Relaxed surfaces of TeMgPb2O6 (R-3)

Miller indices refer to the conventional cell with roughly a = 5.6 Å, c = 13.8 Å. A slab's termination, or an adsorbate's site, needn't be the most stable one. Unless it was free, the lattice is the bulk crystal's, which may come from another functional.

A (01-12) slab (3 Mg, 18 O, 6 Pb and 3 Te atoms), relaxed in r2SCAN+rVV10:
30
Lattice="5.6185 0 0 0 5.645 0 0 0 26.3484" pbc="T T F"
O 5.495 5.49 7.236
Pb 3.163 0.095 7.346
O 4.218 1.424 8.946
O 1.509 1.18 9.103
O 3.946 4.465 9.139
Te 5.615 5.641 9.092
Mg 2.739 2.822 9.326
O 1.178 4.154 9.38
O 5.424 0.141 11.019
Pb 2.799 0.016 11.097
Pb 5.611 2.875 11.209
O 2.789 2.62 11.276
O 1.4 4.197 12.967
O 4.152 4.113 13.093
Mg 5.539 0 13.174
Te 2.73 2.822 13.174
O 1.307 1.532 13.256
O 4.059 1.448 13.382
Pb 5.466 2.77 15.139
O 2.67 3.025 15.073
O 0.036 5.504 15.33
Pb 2.661 5.629 15.252
O 4.282 1.491 16.969
Mg 2.72 2.823 17.023
O 1.513 1.18 17.209
O 3.951 4.465 17.245
Te 5.463 0.004 17.256
O 1.241 4.221 17.402
Pb 2.296 5.55 19.003
O 5.583 0.155 19.112
